Relaxed structures: Fm-3m VN(100) on P63/mmc SrIn2P2(0001)

5 cells of VN(100) on 3 of SrIn2P2(0001), with [001] along [11-20]; the film is strained by +4.1% and +0.2% in the plane and −0.9% along its normal. The learned potential PET-MAD placed the film on the substrate, for up to three pairs of terminations. DFT then relaxed up to 6 Å on each side of the interface, with the rest of the substrate held and the rest of the film rigid, and the same atoms of each slab alone.

The interface (18 In, 30 N, 18 P, 9 Sr and 30 V atoms), relaxed in r2SCAN+rVV10:
105
Lattice="4.1076 0 0 -2.0538 10.6718 0 0 0 50.4" pbc="T T F"
In 2.053 1.188 6.716
In 0 4.745 6.716
In 2.053 8.302 6.716
P 0 2.374 7.928
P 2.054 5.932 7.928
P 0 9.489 7.928
Sr 0 0.002 9.855
Sr 2.054 3.559 9.855
Sr 0 7.116 9.855
P 2.054 1.186 11.838
P 0 4.743 11.838
P 2.054 8.3 11.838
In 0 2.372 12.972
In 2.054 5.929 12.972
In 0 9.486 12.972
In 0 2.372 15.751
In 2.054 5.929 15.751
In 0 9.486 15.751
P 2.054 1.186 16.886
P 0 4.743 16.886
P 2.054 8.3 16.886
Sr 0 0 18.832
Sr 2.054 3.557 18.832
Sr 0 7.114 18.832
P 0 2.372 20.778
P 2.054 5.929 20.778
P 0 9.486 20.778
In 2.054 1.186 21.913
In 0 4.743 21.913
In 2.054 8.3 21.913
In 2.054 1.186 24.691
In 0 4.743 24.691
In 2.054 8.3 24.691
P 0 2.372 25.826
P 2.054 5.929 25.826
P 0 9.486 25.826
Sr 0.002 7.098 27.745
Sr 4.103 0.016 27.768
Sr 2.053 3.577 27.802
P 2.059 8.322 29.533
P 0.002 4.748 29.795
P 2.038 1.171 29.87
In -0.02 2.399 30.842
In 2.057 6.07 30.872
In 0.008 9.314 30.863
N 0.025 2.312 33.204
N 2.119 4.292 33.4
N 2.127 0.336 33.462
N 0.042 6.397 33.49
V 2.083 6.191 33.588
N 2.111 8.917 33.555
V 0.026 9.107 33.604
V 0.099 0.334 33.722
V 2.029 2.315 33.691
V 0.089 4.313 33.657
V 0.083 6.463 35.415
V 2.065 0.022 35.535
V 0.066 2.376 35.5
V 2.022 4.522 35.53
N 2.105 6.642 35.534
N 0.052 8.623 35.541
V 2.099 8.766 35.534
N 0.026 0.25 35.603
N 2.097 2.34 35.575
N -0.016 4.412 35.554
N -0.005 2.426 37.546
N 2.18 0.115 37.567
V 1.991 2.16 37.644
N 2.081 4.499 37.582
V 0.076 4.609 37.637
N -0.028 6.584 37.55
V 1.984 6.726 37.622
V 0.164 8.564 37.576
N 2.161 8.795 37.591
V 0.194 0.408 37.657
N 0.046 0.158 39.583
V 2.1 0.158 39.583
V 0.046 2.293 39.583
N 2.1 2.293 39.583
N 0.046 4.427 39.583
V 2.1 4.427 39.583
V 0.046 6.561 39.583
N 2.1 6.561 39.583
N 0.046 8.696 39.583
V 2.1 8.696 39.583
N 2.105 0.165 41.604
N 0.051 2.299 41.604
N 2.105 4.434 41.604
N 0.051 6.568 41.604
N 2.105 8.702 41.604
V 0.05 0.166 41.685
V 2.104 2.3 41.685
V 0.05 4.434 41.685
V 2.104 6.569 41.685
V 0.05 8.703 41.685
V 2.101 0.156 43.484
V 0.047 2.29 43.484
V 2.101 4.425 43.484
V 0.047 6.559 43.484
V 2.101 8.694 43.484
N 0.051 0.16 43.709
N 2.105 2.294 43.709
N 0.051 4.429 43.709
N 2.105 6.563 43.709
N 0.051 8.697 43.709

The strained slab of Fm-3m VN(100) alone (30 N and 30 V atoms), relaxed in r2SCAN+rVV10:
60
Lattice="4.1076 0 0 -2.0538 10.6718 0 0 0 24" pbc="T T F"
N -0.007 2.438 6.844
N 2.059 4.437 6.805
N -0.018 6.422 6.847
N 2.054 8.514 6.939
N 2.045 0.337 6.955
V 0.038 0.531 7.123
V 2.018 2.474 7.139
V 0.013 4.438 7.126
V 2.011 6.401 7.115
V 0.036 8.334 7.123
V 0.094 2.145 8.931
V 1.958 8.509 8.936
N 4.079 0.069 8.976
V 2.01 0.242 9.012
N 2.121 2.356 9.033
V 2.055 4.425 8.953
N 0.022 4.45 9.002
N 2.145 6.483 9.002
V 0.12 6.645 8.951
N -0.044 8.772 8.994
V 4.056 0.062 11.012
N 2.04 0.261 11.027
N 0.051 2.242 10.987
N 2.001 4.547 11.005
N 0.002 6.606 11.017
N 2.134 8.717 10.995
V 2.154 2.528 11.1
V -0.101 4.299 11.095
V 2.014 6.714 11.064
V 0.117 8.873 11.062
N 0.008 0.133 13.022
V 2.062 0.133 13.022
V 0.008 2.267 13.022
N 2.062 2.267 13.022
N 0.008 4.402 13.022
V 2.062 4.402 13.022
V 0.008 6.536 13.022
N 2.062 6.536 13.022
N 0.008 8.671 13.022
V 2.062 8.671 13.022
N 2.067 0.14 15.043
N 0.013 2.274 15.043
N 2.067 4.409 15.043
N 0.013 6.543 15.043
N 2.067 8.677 15.043
V 0.012 0.141 15.125
V 2.066 2.275 15.125
V 0.012 4.409 15.125
V 2.066 6.544 15.125
V 0.012 8.678 15.125
V 2.063 0.131 16.923
V 0.01 2.265 16.923
V 2.063 4.399 16.923
V 0.009 6.534 16.923
V 2.063 8.668 16.923
N 0.013 0.135 17.149
N 2.067 2.269 17.149
N 0.013 4.404 17.149
N 2.067 6.538 17.149
N 0.013 8.672 17.149
